Relaxed structures: amorphous SiO2/HfO2 with an oxide layer of 75% Nd and 25% Ac

Each slab has the added oxide between SiO2 below and HfO2 above. Learned potentials melted, quenched and relaxed it. DFT then relaxed only its middle, for up to 12 steps.

A slab (Ac2Hf24Nd6O108Si24), relaxed in r2SCAN:
164
Lattice="10.5 0 0 0 10.5 0 0 0 30" pbc="T T F"
O 0.125 0.099 5.42
O 0.422 7.996 5.477
O 2.744 9.601 5.627
O 8.546 9.056 5.724
O 8.246 1.367 5.844
Si 1.164 9.407 5.886
O 7.656 3.997 6.029
O 8.871 6.288 5.987
Si 9.131 0.048 6.127
Si 9.46 7.758 6.207
O 4.395 0.877 6.577
O 6.388 6.367 6.564
O 4.925 8.612 6.642
Si 7.792 2.586 6.834
Si 7.702 5.45 6.763
Si 3.871 9.848 6.812
O 3.899 6.18 7.284
Si 5.206 7.167 7.325
O 3.931 3.467 7.388
O 6.352 2.299 7.488
O 1.158 9.436 7.497
Si 4.771 2.083 7.62
O 9.624 7.905 7.843
O 9.299 10.493 7.756
O 8.867 2.793 8.045
Si 3.706 4.853 8.22
Si 10.282 9.322 8.304
O 7.91 5.144 8.369
O 3.472 9.816 8.399
O 2.251 5.004 8.919
O 5.641 7.363 8.89
O 4.45 1.598 9.133
Si 8.786 3.986 9.156
O 5.023 4.818 9.189
O 10.284 4.455 9.294
O 10.359 9.4 9.917
Si 1.136 4.827 10.005
Si 5.446 6.167 10.034
Si 3.096 10.094 9.986
O 1.754 0.547 10.19
O 8.163 3.492 10.543
Si 5.134 1.551 10.611
O 6.746 1.257 10.711
O 9.513 1.251 10.682
O 3.949 6.375 10.717
Si 0.263 0.199 10.812
O 2.793 8.72 10.822
O 0.794 6.166 10.853
O 1.623 3.627 10.989
O 4.258 0.216 11.053
O 6.572 6.098 11.13
Si 8.139 1.997 11.184
O 4.814 2.898 11.444
Si 3.477 7.517 11.715
Si 0.855 6.397 12.44
O 0.427 10.43 12.406
Si 1.599 3.503 12.579
O 4.671 7.982 12.655
O 8.159 2.209 12.787
O 2.325 6.953 12.76
O 10.249 7.407 12.989
O 0.634 2.324 13.1
Si 4.61 3.16 13.06
O 0.646 4.829 13.075
O 3.011 3.507 13.265
Nd 6.599 6.472 13.404
O 4.892 1.685 13.677
O 5.393 4.356 13.771
Nd 4.008 9.9 13.794
Si 0.334 0.614 13.914
Hf 9.518 3.497 13.985
O 8.253 4.896 14.175
O 6.135 9.554 14.321
Si 9.876 8.049 14.461
Nd 6.905 1.079 14.579
O 10.158 9.649 14.615
O 1.771 0.594 14.729
O 9.621 1.46 14.793
O 8.358 7.692 14.77
O 3.47 8.278 15.476
O 0.285 7.29 15.591
O 10.296 4.032 15.685
O 6.329 6.364 15.739
O 4.39 0.243 16.096
Hf 2.716 0.995 16.537
O 6.523 2.455 16.526
O 3.018 2.926 16.466
O 2.531 5.609 16.468
Nd 8.671 5.911 16.453
Hf 2.093 7.557 16.528
Ac 5.051 4.561 16.574
O 7.381 0.07 16.723
Ac 5.875 8.525 16.682
Nd 9.767 0.246 16.883
Hf 1.308 4.137 16.977
O 1.218 9.508 17.226
O 0.826 2.025 17.462
Si 6.881 1.356 17.646
O 10.478 5.305 18.03
O 8.169 7.936 18.028
O 7.403 4.827 18.091
O 4.865 6.696 18.161
O 8.361 1.593 18.354
O 2.597 7.776 18.537
O 2.9 0.625 18.666
O 5.803 1.03 18.813
O 2.027 3.972 19.008
O 5.128 3.654 19.121
Hf 1.377 9.165 19.253
O 0.111 0.303 19.412
Hf 1.432 2.014 19.393
Hf 4.212 7.375 19.846
O 0.005 7.811 19.774
O 5.151 9.139 19.787
Hf 6.836 4.53 19.863
Hf 8.55 7.977 19.905
Hf 4.364 0.402 20.075
Hf 8.94 1.24 20.245
Hf 3.706 4.327 20.244
Nd 0.204 5.239 20.213
O 10.387 2.745 20.355
O 5.29 5.767 20.56
O 8.152 6.088 20.599
O 8.125 9.815 20.623
O 3.017 2.415 20.718
O 7.666 2.769 20.706
O 2.603 6.054 20.663
O 2.702 9.63 20.701
O 4.027 0.872 22.332
O 9.28 0.873 22.343
O 4.027 4.379 22.337
O 9.279 4.376 22.345
O 4.027 7.872 22.334
O 9.28 7.87 22.343
O 1.5 0.872 22.53
O 6.752 0.873 22.533
O 1.498 4.376 22.524
O 6.753 4.374 22.534
O 1.497 7.869 22.53
O 6.751 7.873 22.536
Hf 2.616 2.625 22.811
Hf 7.87 2.623 22.824
Hf 2.618 6.123 22.816
Hf 7.869 6.125 22.828
Hf 2.615 9.621 22.814
Hf 7.867 9.623 22.826
Hf 0.035 0.871 23.924
Hf 5.278 0.872 23.918
Hf 0.035 4.372 23.925
Hf 5.281 4.373 23.921
Hf 0.033 7.87 23.928
Hf 5.277 7.873 23.922
O 1.182 2.625 24.341
O 3.985 2.624 24.286
O 6.426 2.623 24.345
O 9.239 2.623 24.298
O 1.181 6.118 24.348
O 3.983 6.132 24.295
O 6.425 6.121 24.349
O 9.237 6.129 24.304
O 1.183 9.62 24.347
O 3.984 9.624 24.287
O 6.426 9.623 24.349
O 9.24 9.624 24.297

A slab (Ac2Hf24Nd6O108Si24), relaxed in r2SCAN:
164
Lattice="10.5 0 0 0 10.5 0 0 0 30" pbc="T T F"
O 7.008 1.477 5.487
O 7.602 4.289 5.52
O 7.91 9.407 5.573
O 3.692 1.853 5.688
O 8.846 6.849 5.746
O 3.615 4.779 5.788
O 2.352 7.379 5.863
O 5.194 10.15 5.891
O 0.074 8.82 6.096
Si 6.789 10.482 6.132
O 2.514 9.981 6.19
Si 7.038 2.917 6.257
Si 9.007 8.393 6.299
Si 3.836 0.393 6.441
Si 3.943 3.288 6.442
Si 7.943 5.652 6.393
Si 2.973 6.073 6.611
Si 1.629 8.667 6.584
O 6.534 6.389 6.705
O 5.534 3.272 6.798
O 8.116 2.613 7.423
O 1.665 5.462 7.362
O 4.109 6.675 7.617
O 2.869 3.189 7.672
O 8.678 5.124 7.757
O 6.96 10.434 7.753
O 8.649 8.45 7.897
O 3.984 0.674 8.047
O 0.127 3.354 7.976
Si 5.672 6.67 8.036
Si 1.584 4.051 8.14
O 1.655 8.47 8.21
Si 9.042 3.619 8.271
O 6.181 8.06 8.732
Si 7.398 9.168 8.673
O 5.913 5.393 9.004
Si 3.8 0.419 9.648
O 1.874 4.054 9.755
Si 1.537 8.919 9.764
O 8.913 3.563 9.862
O 4.512 3.55 10.047
O 3.025 9.584 9.978
O 7.696 9.698 10.143
O 0.386 9.881 10.314
O 2.975 1.607 10.442
O 7.176 1.775 10.412
Si 5.463 4.789 10.448
O 5.201 0.195 10.482
Si 3.008 3.23 10.56
O 1.552 7.516 10.579
Si 6.757 0.312 10.849
Si 7.88 3.097 10.99
O 6.784 4.259 11.219
O 4.594 5.681 11.514
O 2.902 3.746 12.114
Si 1.385 7.615 12.197
O 8.645 2.641 12.328
O 7.198 10.482 12.397
Nd 10.255 10.222 12.508
Si 3.431 5.246 12.611
O 10.33 7.682 12.64
O 1.956 9.092 12.648
O 2.222 6.296 12.682
O 1.202 1.342 13.226
Nd 3.125 0.351 13.453
Si 6.294 0.064 13.739
O 5.366 1.337 13.655
Si 8.707 3.341 13.831
O 9.923 4.41 13.79
O 5.405 9.186 14.018
O 3.928 5.036 14.123
O 7.284 3.913 14.215
Ac 9.647 6.595 14.763
O 7.477 7.573 14.847
O 9.267 2.19 14.857
Nd 1.064 3.024 14.851
O 1.499 7.654 14.868
O 10.261 9.776 14.912
Nd 5.303 3.329 15.059
O 7.214 10.265 15.087
O 3.257 2.038 15.34
Si 6.472 8.688 15.25
Si 1.083 9.068 15.534
O 2.466 9.992 15.639
O 1.173 5.046 16.166
Ac 3.15 6.478 16.207
O 5.16 5.052 16.615
O 5.726 8.521 16.639
Nd 8.604 1.015 16.701
O 6.508 2.248 16.929
O 8.474 5.175 16.864
Hf 2.849 1.031 17.02
O 1.019 1.865 17.003
O 0.709 8.583 17.038
Hf 6.749 5.06 17.703
Nd 10.479 5.064 18.107
O 3.804 2.485 18.268
O 4.078 7.405 18.399
O 4.405 10.448 18.445
O 6.999 10.449 18.377
O 9.281 2.792 18.461
O 1.8 0.02 18.59
O 9.473 7.216 18.615
Hf 5.759 1.647 18.736
Hf 5.662 8.662 18.694
O 9.704 10.437 18.659
O 6.719 6.699 18.85
O 1.548 6.652 18.947
Hf 0.468 8.585 18.966
Hf 0.515 1.66 19.095
O 6.579 3.713 19.207
O 1.351 3.583 19.287
Hf 3.117 3.228 20.121
Hf 3.126 7.004 20.092
Hf 8.284 7.054 20.145
Hf 8.257 10.367 20.127
Hf 8.28 3.195 20.185
O 7.079 8.725 20.246
Hf 3.119 10.386 20.186
O 7.1 1.526 20.33
O 9.085 5.104 20.427
O 1.916 8.719 20.406
O 3.897 5.108 20.519
O 1.921 1.531 20.572
O 4.467 1.629 20.608
O 4.457 8.694 20.582
O 9.641 1.611 20.694
O 9.613 8.676 20.666
O 3.178 3.38 22.291
O 8.427 3.37 22.291
O 3.177 6.888 22.294
O 8.427 6.872 22.295
O 3.177 10.386 22.297
O 8.427 10.369 22.297
O 0.456 3.377 22.493
O 5.706 3.377 22.487
O 0.454 6.882 22.494
O 5.706 6.88 22.489
O 0.456 10.379 22.493
O 5.706 10.377 22.49
Hf 4.591 1.628 22.776
Hf 9.842 1.626 22.778
Hf 4.594 5.129 22.772
Hf 9.844 5.126 22.778
Hf 4.59 8.629 22.779
Hf 9.84 8.629 22.781
Hf 1.932 3.379 23.879
Hf 7.179 3.372 23.877
Hf 1.929 6.882 23.881
Hf 7.177 6.872 23.88
Hf 1.927 10.382 23.884
Hf 7.176 10.372 23.881
O 8.471 1.621 24.25
O 3.227 5.132 24.245
O 8.476 5.116 24.25
O 0.781 1.631 24.309
O 3.224 1.635 24.253
O 6.03 1.625 24.304
O 0.786 5.131 24.304
O 6.034 5.126 24.301
O 0.779 8.634 24.31
O 3.222 8.633 24.254
O 6.029 8.625 24.308
O 8.471 8.617 24.255

A slab (Ac2Hf24Nd6O108Si24), relaxed in r2SCAN:
164
Lattice="10.5 0 0 0 10.5 0 0 0 30" pbc="T T F"
O 0.666 5.363 5.429
O 9.705 2.914 5.511
O 2.442 7.147 5.799
O 10.183 0.298 5.938
O 4.953 0.424 5.87
O 7.594 1.298 5.949
O 0.193 8.203 6.035
O 2.316 9.972 6.036
Si 10.303 4.247 6.245
Si 9.18 1.547 6.288
O 4.221 5.457 6.277
Si 0.956 6.766 6.252
O 5.508 2.968 6.405
O 6.653 5.391 6.543
O 4.506 8.368 6.497
Si 0.749 9.684 6.501
Si 6.073 1.426 6.552
Si 3.874 9.891 6.572
O 9.153 5.271 6.703
Si 3.725 6.947 6.735
Si 5.353 4.503 6.922
Si 7.882 5.614 7.548
O 0.578 3.699 7.566
O 9.308 1.839 7.886
O 0.909 6.389 7.852
O 6.154 0.969 8.117
O 0.769 9.697 8.134
O 3.804 10.355 8.136
O 7.91 7.113 8.198
O 3.369 6.848 8.331
O 5.13 4.514 8.543
Si 10.492 2.656 8.661
O 7.689 4.542 8.769
O 1.204 1.643 9.039
Si 2.011 6.292 9.037
Si 4.909 0.551 9.086
Si 0.989 0.088 9.478
O 2.528 4.852 9.742
Si 6.173 4.866 9.737
Si 7.982 7.113 9.815
O 4.09 1.65 9.99
O 10.123 3.579 9.954
O 9.264 6.239 10.255
O 6.59 6.357 10.287
O 1.523 7.159 10.305
O 10.099 10.417 10.298
O 8.066 8.609 10.416
O 4.965 9.997 10.363
O 2.209 10.269 10.514
O 5.113 4.343 10.937
Si 3.66 0.354 10.963
Si 9.636 4.792 10.953
Si 3.406 4.374 11.106
Si 9.082 9.602 11.238
O 8.353 4.298 11.745
Si 1.583 6.468 11.782
O 0.408 5.335 11.907
O 2.829 3.172 11.984
O 3.073 5.771 12.027
O 8.246 0.129 12.136
O 9.855 8.575 12.22
O 3.721 0.492 12.545
O 1.678 7.686 12.851
O 6.196 0.969 13.412
Si 0.491 8.711 13.454
Nd 7.151 3.679 13.572
Si 7.747 0.429 13.682
Nd 7.992 7.227 13.736
O 1.014 10.2 13.669
Si 4.779 0.254 13.841
Nd 1.969 1.829 13.78
O 6.042 5.824 13.84
Nd 4.041 7.034 14.059
O 4.844 9.185 14.081
O 8.534 1.68 14.315
O 7.713 9.57 14.545
O 8.562 5.116 14.604
O 10.195 7.888 14.569
O 4.047 1.277 14.871
O 2.197 6.69 15.449
O 0.951 2.996 15.499
O 6.582 3.067 15.908
O 7.831 7.353 15.975
Ac 10.293 6.066 16.181
O 4.807 6.825 16.225
O 3.846 3.775 16.387
Nd 6.608 5.388 16.365
O 6.222 0.421 16.706
Nd 8.893 2.18 16.725
Hf 7.19 9.181 16.687
Hf 4.973 2.092 16.764
Hf 2.019 3.238 17.119
Hf 3.131 6.789 17.181
O 2.969 1.372 17.341
O 8.919 9.91 17.401
O 8.755 4.322 17.479
O 3.105 8.673 17.74
O 1.706 5.215 17.763
O 0.072 7.751 18.098
O 0.509 2.562 18.288
O 6.635 8.215 18.352
O 6.392 5.043 18.534
Si 9.982 9.201 18.476
O 0.619 10.305 18.735
Hf 2.626 10.357 18.666
O 4.856 2.816 18.759
O 8.116 2.064 18.954
O 3.718 6.555 19.204
O 4.6 10.412 19.291
Hf 8.1 4.148 19.412
O 8.894 6.051 19.747
O 9.039 9.076 19.846
Hf 4.871 4.949 19.901
Ac 1.038 6.053 20.045
Hf 4.638 8.358 19.964
Hf 7.593 7.506 20.052
O 2.502 1.322 20.202
Hf 0.597 2.069 20.239
Hf 7.925 0.516 20.285
Hf 4.568 1.667 20.338
O 5.869 6.659 20.523
O 2.852 8.983 20.549
O 10.009 3.855 20.561
O 2.97 4.24 20.592
O 6.419 3.954 20.718
O 6.479 9.207 20.692
O 9.757 0.881 20.904
O 6.324 1.236 20.993
O 1.062 2.605 22.275
O 4.565 2.603 22.27
O 8.064 2.607 22.27
O 1.071 7.856 22.257
O 4.565 7.854 22.268
O 8.064 7.856 22.261
O 1.07 5.13 22.459
O 4.568 5.13 22.46
O 8.068 5.134 22.458
O 1.069 10.385 22.454
O 4.569 10.382 22.466
O 8.066 10.384 22.461
Hf 6.318 4.017 22.749
Hf 2.817 9.267 22.745
Hf 9.818 9.271 22.739
Hf 2.818 4.015 22.753
Hf 9.817 4.019 22.754
Hf 6.318 9.268 22.751
Hf 1.071 6.607 23.843
Hf 8.069 6.606 23.846
Hf 1.067 1.35 23.855
Hf 4.569 1.353 23.855
Hf 8.068 1.355 23.854
Hf 4.569 6.601 23.85
O 2.817 2.647 24.23
O 6.316 2.648 24.224
O 9.811 2.651 24.231
O 2.812 7.899 24.22
O 6.321 7.896 24.223
O 9.819 7.902 24.21
O 2.814 0.205 24.274
O 6.32 0.205 24.282
O 9.82 0.207 24.271
O 2.82 5.457 24.275
O 6.319 5.455 24.274
O 9.82 5.462 24.273

A slab (Ac2Hf24Nd6O108Si24), relaxed in r2SCAN:
164
Lattice="10.5 0 0 0 10.5 0 0 0 30" pbc="T T F"
O 9.567 7.525 5.291
O 6.724 8.22 5.27
O 1.742 6.793 5.747
O 4.538 7.1 5.791
Si 8.147 7.855 6.059
Si 5.357 8.448 6.208
Si 0.199 6.823 6.27
O 7.968 3.675 6.44
O 10.166 5.298 6.519
Si 3.17 6.574 6.519
O 4.016 9.436 6.55
O 6.979 1.038 6.732
O 5.403 3.307 6.72
O 3.407 5.007 6.771
O 8.493 9.266 6.841
O 7.877 6.436 6.904
Si 6.842 2.643 7.068
Si 8.683 5.002 7.125
O 6.141 8.973 7.565
Si 7.304 10.127 7.553
Si 4.506 4.257 7.687
O 0.11 7.643 7.671
O 3.148 7.397 7.924
Si 3.329 9.028 7.999
O 1.824 9.548 8.248
O 5.345 5.358 8.6
O 6.963 2.756 8.678
O 3.683 3.305 8.698
O 8.854 4.557 8.699
Si 0.592 8.653 8.835
O 7.638 0.006 9.079
O 9.391 1.949 9.325
O 4.172 9.455 9.315
O 10.077 9.801 9.319
Si 8.352 3.178 9.403
Si 9.033 0.407 9.847
O 1.048 7.764 10.121
Si 5.349 5.794 10.169
Si 3.74 3.246 10.357
O 6.894 5.936 10.619
O 4.675 7.228 10.595
Si 4.298 8.805 10.763
O 4.63 4.526 10.899
O 4.347 1.855 11.008
O 8.024 3.414 10.969
O 2.27 3.494 10.977
O 8.807 0.389 11.408
O 8.883 7.678 11.412
Si 1.483 8.139 11.619
O 2.89 9.002 11.563
O 5.296 9.804 11.565
O 1.087 1.251 11.785
Si 7.814 6.594 11.759
Si 4.992 0.826 12.111
Si 1.328 2.788 12.11
O 10.439 3.681 12.182
Si 8.854 3.77 12.27
O 6.473 1.332 12.548
O 1.946 6.848 12.495
O 0.507 9.035 12.518
O 8.484 5.34 12.648
O 6.817 7.405 12.815
Nd 8.79 9.369 12.967
O 4.107 0.678 13.492
Nd 1.633 0.204 13.642
O 1.993 2.825 13.61
O 8.319 2.959 13.613
O 4.35 6.6 13.644
Si 6.824 2.241 13.843
Si 2.765 7.083 13.885
O 5.721 3.34 14.053
Si 5.863 7.083 14.074
Nd 3.696 3.919 14.677
O 2.655 8.494 14.658
O 10.114 0.403 14.807
O 2.195 5.883 14.839
O 6.521 5.915 14.989
O 9.191 7.855 14.971
O 6.968 1.16 15.085
O 5.781 8.37 15.051
Ac 8.967 5.282 15.278
Ac 4.846 10.484 15.703
Nd 8.91 1.223 16.39
O 3.884 2.311 16.423
Si 9.002 8.203 16.522
O 7.983 3.581 16.678
O 4.051 5.076 16.842
Nd 2.052 6.613 16.934
O 0.504 4.827 16.971
Nd 5.815 6.74 17.011
O 7.988 9.47 16.97
O 8.233 6.905 17.153
O 10.482 8.463 17.255
O 3.997 8.272 17.465
Hf 3.926 3.387 18.061
O 2.053 2.448 18.479
O 9.498 2.561 18.528
O 5.855 2.653 18.501
Hf 7.627 3.777 18.582
O 5.782 0.005 18.73
Hf 0.568 3.906 18.743
O 9.383 0.113 18.783
O 2.433 5.014 18.85
O 6.151 5.256 18.796
O 9.264 5.038 19.034
O 2.328 10.117 18.972
Hf 0.433 9.239 19.119
Hf 7.621 9.434 19.07
Hf 4.214 9.185 19.224
O 6.204 7.99 19.302
O 1.093 7.415 19.576
O 9.094 8.243 19.818
O 3.987 2.458 20.143
Hf 2.284 1.353 20.267
Hf 5.787 1.492 20.251
O 3.923 7.575 20.336
Hf 9.392 1.479 20.362
O 7.616 2.569 20.352
Hf 5.763 6.324 20.431
Hf 9.457 6.38 20.422
Hf 2.448 6.167 20.468
O 0.611 2.524 20.573
O 7.563 0.025 20.785
O 0.52 10.447 20.845
O 4.164 0.029 20.865
O 4.191 5.149 20.938
O 0.622 5.239 20.899
O 7.623 5.653 20.954
O 2.361 1.22 22.541
O 5.872 1.221 22.538
O 9.365 1.226 22.538
O 2.369 6.469 22.533
O 5.864 6.471 22.536
O 9.364 6.474 22.533
O 2.366 3.94 22.729
O 5.865 3.942 22.726
O 9.365 3.947 22.733
O 2.364 9.192 22.731
O 5.865 9.194 22.735
O 9.364 9.197 22.73
Hf 0.617 5.058 23.016
Hf 4.115 5.058 23.017
Hf 7.614 5.06 23.016
Hf 0.614 10.312 23.022
Hf 4.114 10.306 23.021
Hf 7.615 10.312 23.023
Hf 2.364 2.473 24.124
Hf 5.866 2.474 24.12
Hf 9.365 2.474 24.125
Hf 2.364 7.72 24.119
Hf 5.864 7.721 24.122
Hf 9.364 7.724 24.118
O 0.612 1.178 24.499
O 4.117 1.177 24.491
O 7.619 1.179 24.498
O 0.616 3.621 24.548
O 4.116 3.619 24.547
O 7.612 3.622 24.545
O 0.617 6.428 24.488
O 4.115 6.425 24.491
O 7.614 6.428 24.49
O 0.613 8.869 24.546
O 4.111 8.868 24.55
O 7.615 8.87 24.548

A slab (Ac2Hf24Nd6O108Si24), relaxed in r2SCAN:
164
Lattice="10.5 0 0 0 10.5 0 0 0 30" pbc="T T F"
O 8.241 4.316 5.383
O 5.349 4.508 5.516
O 0.232 5.026 5.502
O 10.277 2.437 5.905
O 2.716 5.594 5.916
O 0.695 7.567 5.973
Si 9.689 3.949 6.089
Si 6.854 4.629 6.198
O 0.072 10.287 6.151
O 8.18 1.117 6.345
Si 1.188 6.043 6.32
O 2.595 9.152 6.332
Si 3.985 4.705 6.441
O 5.634 1.477 6.565
Si 0.996 9.025 6.639
Si 9.772 1.103 6.703
O 3.477 3.138 6.68
O 6.851 6.189 6.708
O 5.046 8.304 7.144
Si 7.044 1.832 7.26
O 6.988 3.467 7.349
Si 4.295 1.884 7.377
Si 3.743 9.258 7.481
Si 5.669 6.847 7.647
O 3.729 0.395 7.694
O 9.613 4.097 7.716
O 4.532 5.652 7.692
O 0.929 5.877 7.931
O 0.747 9.041 8.25
O 9.845 1.242 8.354
O 7.288 1.22 8.756
O 4.702 2.615 8.761
Si 10.188 5.199 8.754
O 3.22 8.6 8.874
O 8.946 6.193 9.039
O 6.398 7.083 9.072
Si 8.72 1.239 9.513
Si 1.671 8.826 9.578
Si 7.534 6.221 9.941
O 2.609 3.191 9.974
O 0.358 4.754 10.147
O 6.784 4.847 10.221
Si 4.079 2.44 10.257
O 8.986 2.586 10.367
O 3.969 0.855 10.507
O 1.378 7.519 10.48
O 1.697 10.14 10.513
O 8.736 0.002 10.591
Si 1.6 3.99 10.914
Ac 3.901 6.888 11.055
O 7.977 6.908 11.33
Si 3.016 10.454 11.503
O 4.694 3.155 11.571
O 0.788 2.905 11.809
Si 9.654 2.888 11.836
O 3.677 9.012 11.819
O 2.281 5.031 11.914
Nd 10.118 6.501 11.942
Si 8.495 0.234 12.179
O 9.047 4.284 12.307
Nd 6.649 4.281 12.4
O 6.939 0.527 12.553
O 9.304 1.559 12.682
O 2.65 0.872 12.754
O 5.103 6.105 12.969
O 9.081 9.549 13.152
Nd 3.006 2.912 13.567
Si 6.616 1.118 14.075
O 10.396 6.024 14.061
O 7.079 2.667 14.156
O 5.094 0.868 14.498
Si 5.202 5.61 14.523
O 4.67 4.105 14.567
O 0.495 3.408 14.655
Si 9.103 10.025 14.748
O 6.856 5.57 14.775
O 7.698 0.301 15.037
O 10.415 0.48 14.988
Si 0.378 5.026 15.208
O 2.181 1.695 15.531
Si 0.577 1.931 15.483
O 1.89 5.46 15.646
O 4.59 6.631 15.629
O 9.116 8.744 15.724
Nd 3.852 0.16 16.204
Nd 7.562 3.598 16.268
Nd 7.225 7.327 16.337
O 2.406 8.771 16.266
O 9.87 5.124 16.508
Hf 2.827 6.926 16.591
O 10.198 2.227 16.776
O 5.584 8.843 17.028
O 5.969 2.265 17.198
O 6.517 5.382 17.436
Ac 0.236 9.095 17.649
O 1.287 6.816 18.077
O 1.591 0.626 18.272
O 8.937 7.146 18.349
O 8.956 3.68 18.545
O 3.814 7.11 18.465
O 9.338 0.382 18.581
O 1.091 3.822 18.599
O 3.83 3.792 18.603
Hf 10.299 5.403 18.579
O 4.286 0.259 18.663
Hf 0.103 2.017 18.755
Hf 5.128 5.416 18.834
Hf 5.212 2.204 18.974
Hf 5.193 8.8 18.953
O 6.989 9.291 19.586
O 6.146 6.997 19.65
O 6.105 4.015 19.826
O 6.886 1.689 19.949
O 1.543 8.983 19.904
Hf 2.608 0.277 20.05
Hf 2.417 7.188 20.137
Hf 8.046 7.403 20.129
Hf 8.244 0.215 20.178
Hf 7.959 3.552 20.229
Hf 2.454 3.806 20.161
O 1.212 5.585 20.335
O 1.448 1.986 20.377
O 8.937 5.495 20.483
O 3.926 2.015 20.64
O 9.327 2.028 20.645
O 3.832 5.528 20.617
O 3.965 8.953 20.614
O 9.244 8.945 20.691
O 2.754 0.243 22.292
O 8.004 0.245 22.294
O 2.756 3.749 22.293
O 8.006 3.743 22.294
O 2.755 7.244 22.293
O 8.005 7.247 22.293
O 0.032 0.243 22.49
O 5.285 0.245 22.49
O 0.036 3.744 22.489
O 5.284 3.744 22.491
O 0.034 7.24 22.49
O 5.284 7.246 22.488
Hf 4.172 1.994 22.774
Hf 9.421 1.994 22.776
Hf 4.17 5.495 22.776
Hf 9.421 5.492 22.776
Hf 4.17 8.995 22.775
Hf 9.419 8.991 22.775
Hf 1.507 0.242 23.877
Hf 6.758 0.244 23.881
Hf 1.508 3.744 23.879
Hf 6.758 3.744 23.88
Hf 1.508 7.241 23.88
Hf 6.756 7.245 23.878
O 2.804 1.996 24.245
O 8.052 5.495 24.248
O 2.805 8.994 24.25
O 0.363 1.994 24.302
O 5.612 1.994 24.305
O 8.055 1.997 24.251
O 0.361 5.492 24.306
O 2.804 5.497 24.252
O 5.611 5.496 24.303
O 0.363 8.992 24.3
O 5.613 8.997 24.302
O 8.056 8.994 24.252

A slab (Ac2Hf24Nd6O108Si24), relaxed in r2SCAN:
164
Lattice="10.5 0 0 0 10.5 0 0 0 30" pbc="T T F"
O 6.974 1.133 5.415
O 1.548 0.157 5.639
O 4.211 0.313 5.596
O 9.504 0.503 5.605
O 8.792 3.213 5.605
Si 8.408 1.641 6.004
O 10.424 8.464 6.133
Si 5.689 0.572 6.266
Si 2.854 0.858 6.311
O 9.564 5.928 6.253
Si 0.152 10.073 6.299
O 3.076 2.492 6.386
O 7.142 5.053 6.532
Si 8.686 4.574 6.55
O 6.045 9.573 6.76
Si 9.586 7.378 7.03
O 4.683 4.481 7.149
O 8.088 7.968 7.129
O 5.433 1.809 7.302
Si 4.251 2.934 7.448
O 8.391 1.663 7.638
Si 5.97 5.375 7.595
O 5.741 6.997 7.674
Si 6.633 8.383 7.673
O 2.651 0.529 7.922
O 0.215 10.229 7.934
O 0.504 2.255 7.977
O 9.149 4.119 8.044
Si 9.465 2.589 8.44
Si 1.196 0.878 8.555
O 10.138 7.206 8.563
O 3.826 2.789 8.988
O 6.43 4.784 9.031
O 6.766 9.087 9.115
O 1.906 8.112 9.576
Si 4.849 4.013 9.815
Si 0.557 7.239 9.844
O 9.624 2.57 10.079
O 3.684 5.068 10.144
O 4.441 8.7 10.054
O 1.243 1.037 10.156
O 1.009 5.785 10.369
Si 5.907 9.246 10.469
Si 3.061 8.207 10.713
Si 0.576 2.396 10.816
O 1.764 3.492 10.863
O 10.093 7.884 10.956
O 6.001 0.255 11.08
Si 2.346 5.247 11.133
O 5.267 3.423 11.259
O 3.04 6.841 11.596
O 6.438 8.284 11.672
O 2.656 9.367 11.766
O 9.964 10.137 12.239
O 0.394 2.034 12.408
Si 10.003 8.531 12.396
Si 6.077 0.799 12.643
O 6.823 2.245 12.814
Si 6.027 3.688 12.76
O 2.31 4.856 12.783
Nd 3.034 2.394 12.853
O 6.722 5.096 12.968
O 8.625 8.017 13.082
Si 7.084 8.591 13.123
Si 0.138 0.673 13.281
O 4.614 0.831 13.282
O 0.808 8.187 13.304
Si 2.194 9.08 13.286
O 7.038 10.205 13.443
O 1.705 0.16 13.675
O 4.778 3.675 13.83
Nd 4.453 6.339 14.129
Si 1.561 4.685 14.321
O 6.331 7.896 14.338
O 3.331 8.607 14.285
O 10.465 4.835 14.465
O 9.862 0.809 14.629
O 1.873 3.109 14.666
Ac 8.23 5.982 14.974
O 2.412 5.721 15.215
O 7.816 3.656 15.582
Nd 9.905 2.739 15.933
O 5.569 5.783 15.925
O 8.679 8.602 15.869
Nd 2.963 10.402 15.991
Nd 6.809 9.799 16.185
O 1.302 8.792 16.313
Nd 5.774 3.563 16.363
O 5.005 1.012 16.587
O 1.103 0.998 16.708
Hf 10.112 9.701 16.68
O 8.51 0.777 16.777
O 9.48 5.684 17.189
Ac 1.5 6.545 17.482
O 3.586 5.096 18.101
O 3.539 7.834 18.209
O 6.716 7.828 18.231
O 9.912 8.101 18.241
O 10.09 2.647 18.34
O 6.705 5.224 18.321
O 3.132 10.462 18.322
O 6.623 2.532 18.407
O 6.65 10.474 18.442
O 3.187 2.463 18.457
O 10.17 0.087 18.592
Hf 5.003 6.419 18.631
Hf 8.379 6.535 18.592
Hf 4.877 1.146 18.733
Hf 1.47 1.219 18.754
Hf 8.353 1.174 18.808
O 1.333 4.922 19.53
Hf 3.188 3.956 19.808
Hf 6.696 3.889 19.946
O 8.604 5.025 19.947
Hf 3.155 8.981 19.884
Hf 10.242 3.833 19.975
Hf 6.668 9.056 19.958
Hf 10.243 9.069 20.003
O 4.961 5.021 20.189
O 4.882 10.178 20.154
O 8.385 10.214 20.227
O 1.497 10.254 20.176
O 1.435 7.751 20.307
O 1.392 2.497 20.397
O 4.971 2.481 20.358
O 8.399 2.501 20.399
O 4.997 7.648 20.357
O 8.421 7.681 20.373
O 3.183 3.605 22.049
O 3.186 8.853 22.044
O 6.694 8.853 22.046
O 10.189 8.854 22.045
O 6.694 3.603 22.052
O 10.19 3.605 22.052
O 3.185 1.076 22.244
O 6.691 1.075 22.241
O 10.187 1.077 22.246
O 3.189 6.325 22.244
O 6.687 6.323 22.24
O 10.186 6.324 22.245
Hf 1.436 2.192 22.535
Hf 4.937 2.19 22.528
Hf 8.439 2.194 22.533
Hf 1.436 7.439 22.526
Hf 4.938 7.44 22.529
Hf 8.438 7.441 22.527
Hf 3.186 4.853 23.636
Hf 6.687 4.856 23.635
Hf 10.186 4.854 23.638
Hf 3.186 10.101 23.631
Hf 6.689 10.104 23.631
Hf 10.187 10.101 23.632
O 1.439 3.557 24.012
O 4.934 3.558 24
O 8.442 3.559 24.01
O 1.439 8.804 24.001
O 4.938 8.808 23.999
O 8.44 8.807 24.002
O 1.436 0.747 24.061
O 4.938 0.749 24.053
O 8.437 0.751 24.06
O 1.436 6.001 24.059
O 4.939 6.001 24.062
O 8.433 6.002 24.058
